Relaxed structures from a DFT study of these cases:
- the reaction C5H9O2* → C5H9O* + O* at a full inhibitor layer of pivalic acid (bound by tBuCOOH → C5H9O2* + ½ H2; 3.8 per nm²) on bare Ru(0001)
- the reaction C5H9O2* → C4H9* + CO2 at a full inhibitor layer of pivalic acid (bound by tBuCOOH → C5H9O2* + ½ H2; 3.8 per nm²) on bare Ru(0001)

They can include metastable forms and reference structures, such as a clean host or a free molecule. Learned potentials proposed many of the starting structures, and made any amorphous part.

A slab (C30H54O12Ru100), relaxed in r2SCAN+rVV10 with the first 50 atoms held:
196
Lattice="13.485 0 0 -6.7425 11.6784 0 0 0 27.5" pbc="T T F"
Ru 0 1.557 6
Ru 2.697 1.557 6
Ru 5.394 1.557 6
Ru 8.091 1.557 6
Ru 10.788 1.557 6
Ru -1.349 3.893 6
Ru 1.348 3.893 6
Ru 4.045 3.893 6
Ru 6.742 3.893 6
Ru 9.439 3.893 6
Ru -2.697 6.229 6
Ru 0 6.229 6
Ru 2.697 6.229 6
Ru 5.394 6.229 6
Ru 8.091 6.229 6
Ru -4.046 8.564 6
Ru -1.349 8.564 6
Ru 1.348 8.564 6
Ru 4.045 8.564 6
Ru 6.742 8.564 6
Ru -5.394 10.9 6
Ru -2.697 10.9 6
Ru 0 10.9 6
Ru 2.697 10.9 6
Ru 5.394 10.9 6
Ru 1.348 0.779 8.126
Ru 4.045 0.779 8.126
Ru 6.742 0.779 8.126
Ru 9.439 0.779 8.126
Ru 12.136 0.779 8.126
Ru 0 3.114 8.126
Ru 2.697 3.114 8.126
Ru 5.394 3.114 8.126
Ru 8.091 3.114 8.126
Ru 10.788 3.114 8.126
Ru -1.349 5.45 8.126
Ru 1.348 5.45 8.126
Ru 4.045 5.45 8.126
Ru 6.742 5.45 8.126
Ru 9.439 5.45 8.126
Ru -2.697 7.786 8.126
Ru 0 7.786 8.126
Ru 2.697 7.786 8.126
Ru 5.394 7.786 8.126
Ru 8.091 7.786 8.126
Ru -4.046 10.121 8.126
Ru -1.349 10.121 8.126
Ru 1.348 10.121 8.126
Ru 4.045 10.121 8.126
Ru 6.742 10.121 8.126
Ru 8.09 1.549 10.248
Ru 4.04 3.893 10.249
Ru 6.741 3.898 10.24
Ru -2.699 6.232 10.243
Ru 5.39 6.226 10.237
Ru 2.692 10.898 10.248
Ru -0.009 1.558 10.252
Ru 2.697 1.562 10.254
Ru 5.399 1.56 10.259
Ru 10.787 1.557 10.263
Ru -1.353 3.889 10.264
Ru 1.351 3.89 10.25
Ru 9.448 3.89 10.261
Ru -0.001 6.224 10.258
Ru 2.693 6.232 10.256
Ru 8.086 6.237 10.259
Ru -4.044 8.569 10.277
Ru -1.349 8.565 10.26
Ru 1.35 8.572 10.27
Ru 4.035 8.564 10.251
Ru 6.745 8.562 10.264
Ru -5.394 10.896 10.254
Ru -2.701 10.895 10.262
Ru 0.003 10.9 10.281
Ru 5.399 10.895 10.259
Ru 1.343 0.791 12.311
Ru 4.038 0.808 12.267
Ru 6.717 0.813 12.34
Ru 9.413 0.768 12.27
Ru 12.113 0.764 12.312
Ru 2.687 3.104 12.282
Ru 5.421 3.144 12.294
Ru 8.102 3.134 12.268
Ru 0.038 3.151 12.285
Ru -1.335 5.43 12.292
Ru 1.311 5.436 12.29
Ru 4.011 5.449 12.309
Ru 9.435 5.403 12.265
Ru 6.759 5.461 12.276
Ru 0.007 7.725 12.277
Ru -2.689 7.752 12.316
Ru 2.721 7.771 12.335
Ru 5.418 7.808 12.274
Ru -1.341 10.101 12.32
Ru 4.064 10.107 12.28
Ru 6.708 10.087 12.282
Ru -4.063 10.157 12.344
Ru 10.797 3.101 12.354
Ru 8.107 7.764 12.353
Ru 1.332 10.129 12.361
O 5.778 3.179 14.349
O 1.337 0.618 14.368
O 11.75 0.731 14.383
O 6.252 0.991 14.406
O 10.822 2.768 14.45
O 3.774 5.546 14.388
O -2.837 7.398 14.377
O 8.41 7.448 14.434
O 3.192 7.708 14.391
O -1.181 9.883 14.39
O 1.057 10.001 14.447
O -4.226 10.39 14.448
C 5.831 2.055 14.938
C -3.948 7.126 14.92
C 11.065 1.631 14.954
H 9.182 4.421 15.043
C 3.644 6.67 14.958
C -0.07 9.756 14.977
C -4.958 11.279 14.974
H 8.636 0.581 15.143
H -0.306 7.198 15.239
H 7.703 5.309 15.439
H 6.135 10.368 15.436
H 3.231 1.703 15.49
H 8.555 2.301 15.573
H 3.691 3.396 15.632
H 1.38 7.643 15.554
H -2.127 5.128 15.736
H 6.198 7.1 15.664
H 7.342 9.093 15.695
C 8.681 5.021 15.81
H 5.722 5.407 15.754
C 8.871 1.317 15.918
C 0.379 7.634 15.974
H 3.736 10.831 15.98
C 3.756 2.424 16.12
C 6.897 9.991 16.124
C 9.538 6.241 16.173
H 4.54 8.885 16.225
H -2.035 11.591 16.209
H -0.104 1.075 16.304
C 10.364 1.289 16.267
C 5.217 2.001 16.328
C 5.643 6.368 16.256
H -2.178 8.693 16.314
C -0.054 9.066 16.349
C 4.175 6.77 16.383
C -5.502 11.05 16.379
C -2.539 5.772 16.518
H 8.55 4.393 16.695
H -1.87 6.609 16.659
H 8.298 1.044 16.806
H 1.868 9.96 16.772
C 3.961 11.569 16.75
H 6.298 0.233 16.885
C 5.271 0.586 16.854
H 5.984 3.956 16.914
H 0.36 7.003 16.866
C 4.083 8.183 16.916
H -3.928 9.661 16.859
C 0.647 0.648 16.964
H 10.427 3.316 17.006
H 3.493 4.786 16.976
C -1.416 9.014 17.019
H 5.005 11.477 17.024
H 1.421 1.398 17.122
H 3.25 2.467 17.088
H 8.016 7.497 17.115
H 3.052 8.476 17.07
H 6.416 9.733 17.069
H 6.103 6.303 17.245
C 10.684 2.319 17.345
C 5.92 2.946 17.304
C 3.428 5.814 17.316
C 0.963 9.684 17.301
C -4.47 10.472 17.332
H 2.375 6.088 17.396
C 8.935 6.977 17.375
H -1.702 9.976 17.428
H 6.929 2.599 17.531
H -2.569 5.208 17.452
H 11.743 2.306 17.609
H 3.358 11.344 17.633
H -3.76 11.232 17.651
H -3.845 7.702 17.78
H 0.564 10.572 17.792
H 0.193 0.424 17.933
H 4.86 0.549 17.866
H 4.605 8.245 17.876
H -1.372 8.306 17.851
H 1.212 8.967 18.087
H 10.105 2.093 18.244
H 5.354 2.974 18.238
H 8.712 6.25 18.16
H -4.975 10.084 18.22
H 3.872 5.877 18.313

A slab (C29H54O10Ru100), relaxed in r2SCAN+rVV10 with the first 50 atoms held:
193
Lattice="13.485 0 0 -6.7425 11.6784 0 0 0 27.5" pbc="T T F"
Ru 0 1.557 6
Ru 2.697 1.557 6
Ru 5.394 1.557 6
Ru 8.091 1.557 6
Ru 10.788 1.557 6
Ru -1.349 3.893 6
Ru 1.348 3.893 6
Ru 4.045 3.893 6
Ru 6.742 3.893 6
Ru 9.439 3.893 6
Ru -2.697 6.229 6
Ru 0 6.229 6
Ru 2.697 6.229 6
Ru 5.394 6.229 6
Ru 8.091 6.229 6
Ru -4.046 8.564 6
Ru -1.349 8.564 6
Ru 1.348 8.564 6
Ru 4.045 8.564 6
Ru 6.742 8.564 6
Ru -5.394 10.9 6
Ru -2.697 10.9 6
Ru 0 10.9 6
Ru 2.697 10.9 6
Ru 5.394 10.9 6
Ru 1.348 0.779 8.126
Ru 4.045 0.779 8.126
Ru 6.742 0.779 8.126
Ru 9.439 0.779 8.126
Ru 12.136 0.779 8.126
Ru 0 3.114 8.126
Ru 2.697 3.114 8.126
Ru 5.394 3.114 8.126
Ru 8.091 3.114 8.126
Ru 10.788 3.114 8.126
Ru -1.349 5.45 8.126
Ru 1.348 5.45 8.126
Ru 4.045 5.45 8.126
Ru 6.742 5.45 8.126
Ru 9.439 5.45 8.126
Ru -2.697 7.786 8.126
Ru 0 7.786 8.126
Ru 2.697 7.786 8.126
Ru 5.394 7.786 8.126
Ru 8.091 7.786 8.126
Ru -4.046 10.121 8.126
Ru -1.349 10.121 8.126
Ru 1.348 10.121 8.126
Ru 4.045 10.121 8.126
Ru 6.742 10.121 8.126
Ru 0 1.56 10.244
Ru 8.103 1.557 10.233
Ru 10.793 1.554 10.229
Ru 9.438 3.882 10.25
Ru -2.694 6.238 10.242
Ru 5.391 6.222 10.248
Ru 2.7 10.91 10.229
Ru 2.697 1.558 10.261
Ru 5.393 1.559 10.271
Ru -1.35 3.894 10.259
Ru 1.349 3.896 10.255
Ru 4.05 3.894 10.266
Ru 6.734 3.901 10.252
Ru 0.004 6.227 10.253
Ru 2.699 6.227 10.266
Ru 8.082 6.235 10.251
Ru -4.049 8.569 10.288
Ru -1.354 8.557 10.284
Ru 1.345 8.552 10.27
Ru 4.035 8.557 10.253
Ru 6.74 8.562 10.255
Ru -5.389 10.898 10.258
Ru -2.705 10.891 10.282
Ru -0.011 10.893 10.267
Ru 5.391 10.901 10.251
Ru 1.33 0.797 12.31
Ru 4.065 0.794 12.314
Ru 6.779 0.779 12.28
Ru 9.442 0.789 12.33
Ru 12.129 0.783 12.275
Ru -0.014 3.128 12.292
Ru 2.65 3.142 12.282
Ru 5.394 3.109 12.322
Ru 8.108 3.121 12.264
Ru 10.795 3.116 12.286
Ru -1.342 5.399 12.291
Ru 1.322 5.408 12.291
Ru 6.75 5.447 12.286
Ru 9.467 5.394 12.257
Ru -2.733 7.73 12.326
Ru -0.007 7.774 12.338
Ru 2.71 7.765 12.323
Ru 5.408 7.81 12.27
Ru 8.069 7.763 12.335
Ru -1.335 10.094 12.336
Ru 1.38 10.135 12.27
Ru 4.069 10.134 12.277
Ru 6.7 10.109 12.271
Ru 4.034 5.46 12.362
Ru -4.091 10.144 12.36
O -3.075 7.013 14.329
O 1.239 0.625 14.373
H 6.952 0.564 14.351
O 4.188 0.953 14.387
O 5.242 2.933 14.398
O 8.205 7.392 14.445
O 2.893 7.674 14.403
O -0.107 7.936 14.426
O -1.143 9.925 14.417
H 1.712 10.241 14.43
C 9.161 0.662 14.457
O 4.038 5.75 14.49
O -4.505 10.297 14.467
H 7.628 2.226 14.624
H 3.491 10.429 14.57
H 8.504 4.253 14.681
C 7.777 1.162 14.825
C 2.525 10.884 14.843
C 9.266 6.847 14.868
H 11.221 1.121 15.01
C 4.6 1.999 14.963
H 10.164 2.528 14.969
C 3.55 6.788 15.025
C -0.656 8.914 15.007
H 5.694 10.981 15.011
C -5.214 11.218 14.962
C 10.205 1.464 15.223
H 6.429 9.376 15.188
H 7.163 5.232 15.288
H -2.574 4.725 15.389
H 2.123 2.321 15.646
H 2.957 3.883 15.64
C 8.121 4.784 15.562
C 6.206 10.313 15.708
H 7.566 1.019 15.901
H 2.428 10.761 15.931
C 9.143 5.832 16.024
H 5.874 7.574 16.136
C 2.814 2.958 16.199
H -0.116 1.286 16.313
H 10.042 1.372 16.312
C 10.471 5.134 16.301
H 3.911 9.174 16.322
H -2.689 9.914 16.336
C -6 10.962 16.255
C 4.159 2.229 16.4
H 7.959 4.051 16.356
H -2.831 8.169 16.427
C 3.802 7.033 16.52
C -0.797 8.886 16.532
H 5.541 10.104 16.546
H 3.293 0.257 16.579
H 5.391 3.995 16.602
H 5.646 5.892 16.598
H -0.64 6.726 16.563
H -0.346 11.001 16.623
H -2.298 5.821 16.746
H 2.305 8.584 16.667
H -4.979 9.11 16.655
C 5.3 6.905 16.779
C -2.29 9.026 16.817
C 3.356 8.437 16.89
C 0.351 0.567 16.986
H 10.305 4.315 17.006
H 2.024 5.856 17.037
C 3.931 0.927 17.148
C 5.178 3.08 17.147
H 7.732 7.069 17.128
H 0.816 7.545 17.078
C -0.267 7.585 17.117
H 1.002 9.977 17.129
H 2.366 3.194 17.167
C -5.336 9.977 17.203
C -0.08 10.089 17.152
H 4.87 0.412 17.345
H 6.115 2.531 17.27
C 8.629 6.486 17.31
H 3.554 5.052 17.362
C 3.049 6.009 17.376
H 1.211 1.041 17.454
H -4.501 10.426 17.738
H 13.122 0.315 17.774
H -4.105 7.133 17.763
H 5.512 7.16 17.822
H -2.455 9.086 17.896
H 7.416 9.643 17.943
H 8.387 5.699 18.029
H 3.525 8.611 17.955
H 3.457 1.137 18.11
H 4.803 3.329 18.143
H -0.574 7.498 18.163
H -0.383 10.19 18.197
H 3.018 6.364 18.409
